Relaxed point defects in NbScZrSi3O12 (I41md)

Each is one defect in a periodic cell, named by the atoms that it adds and removes. Nearby atoms may have rearranged, and its site needn't be the most stable one. Unless it was free, the lattice is the bulk crystal's, which may come from another functional.

One interstitial H atom (HNb4O48Sc4Si12Zr4, charge +1), loosely relaxed in r2SCAN:
73
Lattice="-6.5381 -6.5381 0 6.5381 -6.5381 0 3.2691 -3.2691 8.9149" pbc="T T T"
Si -3.26 -9.785 0.022
Nb 0.015 -6.536 0.023
Nb 6.535 -6.537 0.014
O -0.014 -11.038 0.432
O 0.033 -8.568 0.438
O -0.018 -4.503 0.44
O 0.03 -2.026 0.448
O -3.236 -4.463 1.046
O -3.27 -8.599 1.134
O 3.261 -8.596 1.06
O 3.297 -4.488 1.07
Sc -3.267 -6.491 1.425
Si 0.011 -9.805 1.493
Sc 3.268 -6.561 1.499
Si 0.018 -3.268 1.497
O 1.188 -13.011 1.817
O -1.198 -6.578 1.848
O 5.359 -6.563 1.833
O 1.177 -6.517 1.83
O -1.173 -9.771 2.599
O 1.189 -9.838 2.602
O 1.206 -3.311 2.602
O -1.155 -3.24 2.617
Si 0.003 -13.043 2.937
Zr 3.28 -9.805 2.905
Si -0.002 -6.548 2.948
Zr 3.3 -3.393 2.922
O 3.34 -11.877 3.364
O 3.262 -7.8 3.411
O 3.309 -5.357 3.405
H -4.65 -7.88 3.614
O -3.636 -7.79 3.55
O 6.746 -7.786 3.942
O -0.037 -11.805 3.984
O 0.027 -7.805 3.979
O -0.01 -5.291 3.989
Si 3.249 -12.984 4.506
Nb 0.017 -9.802 4.477
Si 3.287 -6.582 4.46
Nb 0.001 -3.311 4.485
O -2.045 -9.772 4.867
O 2.05 -9.844 4.888
O 4.515 -9.801 4.887
O 2.035 -3.352 4.895
O -2.048 -6.609 5.491
O 4.506 -6.593 5.52
O 2.077 -6.531 5.524
O 2.057 -12.912 5.573
Si 3.274 -3.273 5.948
Sc 0.003 -13.061 5.998
Si 3.281 -9.805 5.953
Sc 0.023 -6.544 5.957
O -0.029 -10.976 6.281
O 6.51 -10.992 6.293
O 0.029 -8.626 6.277
O 6.568 -8.631 6.268
O -3.301 -8.619 7.042
O 3.316 -10.978 7.07
O 3.261 -8.626 7.06
O 3.316 -4.445 7.063
Zr 3.276 -13.07 7.408
Si 0.005 -9.8 7.398
Si 6.543 -9.8 7.404
Zr 3.282 -6.536 7.383
O 5.316 -13.084 7.852
O 1.239 -13.043 7.897
O 1.246 -6.506 7.856
O 5.319 -6.526 7.892
O -1.246 -9.78 8.439
O 1.26 -9.823 8.438
O 5.291 -9.78 8.446
O 7.803 -9.824 8.436
Si 0.012 -6.521 8.888

One interstitial H atom (HNb4O48Sc4Si12Zr4, charge -1), loosely relaxed in r2SCAN:
73
Lattice="-6.5381 -6.5381 0 6.5381 -6.5381 0 3.2691 -3.2691 8.9149" pbc="T T T"
Nb 0.085 -12.997 0.045
Si 3.251 -9.826 0.006
Nb 0.02 -6.516 0.039
H -5.286 -5.316 0.038
Si 3.255 -3.28 0.006
O 0.052 -2.069 0.447
O -0.381 -10.915 0.469
O -0.004 -8.512 0.46
O -0.015 -4.52 0.467
O -3.209 -8.643 1.119
O 3.26 -8.618 1.08
O -3.272 -4.513 1.061
O 3.235 -4.484 1.088
Si -0.079 -9.749 1.516
Sc -3.258 -6.586 1.511
Sc 3.317 -6.539 1.5
Si 0.002 -3.268 1.509
O 1.222 -13.068 1.891
O 5.374 -6.58 1.856
O -1.17 -6.54 1.873
O 1.205 -6.53 1.865
O 1.155 -9.825 2.574
O -1.187 -3.275 2.613
O 1.171 -3.284 2.633
O -1.193 -9.708 2.689
Zr 3.258 -9.814 2.923
Si 0.021 -6.535 2.977
Si 6.548 -6.548 2.963
Zr 3.259 -3.282 2.952
O 3.274 -11.838 3.435
O -3.259 -7.775 3.437
O 3.281 -7.78 3.43
O 3.278 -5.311 3.428
O -0.019 -11.813 3.974
O 0.033 -7.783 4.028
O 6.544 -7.801 4.006
O 0.005 -5.277 4.01
Nb 0.001 -9.812 4.492
Nb 6.531 -9.814 4.495
Si -3.26 -6.537 4.467
Si 3.267 -6.544 4.466
O -2.031 -9.837 4.931
O 2.046 -9.775 4.877
O 4.506 -9.806 4.895
O 2.032 -3.253 4.91
O 2.058 -13.093 5.529
O -2.056 -6.527 5.544
O 2.053 -6.541 5.536
O 4.473 -6.518 5.544
Si 3.272 -9.789 5.952
Sc -0.006 -6.56 5.988
Sc 6.527 -6.556 5.963
Si 3.263 -3.263 5.974
O 0.116 -11.01 6.228
O 6.532 -10.993 6.31
O -0.024 -8.666 6.34
O 6.513 -8.641 6.288
O 3.268 -10.98 7.044
O -3.232 -8.598 7.049
O 3.275 -8.607 7.052
O 3.214 -4.438 7.071
Zr 3.221 -13.064 7.405
Si 0.061 -9.897 7.413
Si 6.537 -9.805 7.428
Zr 3.263 -6.505 7.414
O 1.175 -13.002 7.832
O 5.261 -13.09 7.916
O 1.205 -6.551 7.873
O 5.291 -6.593 7.883
O -1.127 -10.21 8.427
O 1.32 -9.808 8.445
O 5.258 -9.818 8.442
O 7.756 -9.742 8.462

One interstitial H atom (HNb4O48Sc4Si12Zr4, atomic moments summing to 0.9 μB), loosely relaxed in r2SCAN:
73
Lattice="-6.5381 -6.5381 0 6.5381 -6.5381 0 3.2691 -3.2691 8.9149" pbc="T T T"
Nb 6.438 -6.552 0.048
Nb 0.004 -6.541 0.04
Si -3.253 -3.293 0.043
Si 3.236 -3.261 0.022
O -0.077 -11.007 0.468
O 0.025 -8.566 0.455
O -0.04 -4.54 0.468
O -0.021 -2.103 0.453
O -3.343 -8.564 1.067
O 3.185 -8.609 1.082
O -3.166 -4.488 1.132
O 3.268 -4.462 1.103
Si -0.02 -9.798 1.515
Sc 3.268 -6.539 1.521
Si -0.019 -3.298 1.519
Sc -3.255 -6.535 1.598
O 1.182 -13.072 1.843
O -1.175 -6.571 1.868
O 5.332 -6.582 1.899
O 1.179 -6.522 1.864
O -1.193 -9.76 2.634
O 1.162 -9.828 2.626
O -1.185 -3.266 2.647
O 1.16 -3.306 2.632
Zr 3.246 -3.274 2.942
Zr 3.262 -9.809 2.957
Si 6.549 -6.552 2.97
Si 0.004 -6.543 2.982
O 3.236 -7.775 3.437
O 3.283 -5.301 3.438
O 3.29 -11.855 3.462
O -3.281 -7.775 3.458
O -0.012 -11.821 4.001
O 0.014 -7.799 4.007
O 6.565 -7.806 4.015
O -0.022 -5.287 4.015
Si 3.269 -13.084 4.507
Nb -0.005 -9.822 4.477
Nb 6.523 -9.818 4.503
Si 3.266 -6.538 4.472
O 2.036 -9.86 4.9
O -2.038 -9.777 4.928
O 4.492 -9.787 4.913
O 2.018 -3.311 4.91
O 4.475 -6.561 5.543
O 2.054 -6.508 5.542
O 2.041 -13.061 5.557
O -2.063 -6.565 5.587
Si 3.261 -9.815 5.973
Sc 0.013 -6.553 5.961
Sc 6.518 -6.567 5.984
Si 3.252 -3.269 5.975
O -0.05 -11.008 6.331
O 6.46 -11.012 6.32
O 6.527 -8.655 6.306
O 0.137 -8.641 6.258
O 3.288 -11.002 7.072
O -3.373 -8.612 7.055
O 3.216 -8.628 7.068
O 3.303 -4.45 7.076
Zr 3.212 -13.085 7.423
Si 0.106 -9.802 7.378
Si 6.484 -9.828 7.433
Zr 3.254 -6.531 7.41
O 1.196 -13.042 7.893
O 5.285 -6.578 7.889
O 1.199 -6.506 7.874
O 5.293 -13.371 7.959
H -1.307 -8.419 8.237
O -1.212 -9.442 8.345
O 1.262 -9.869 8.484
O 7.691 -9.861 8.482
O 5.228 -9.789 8.46
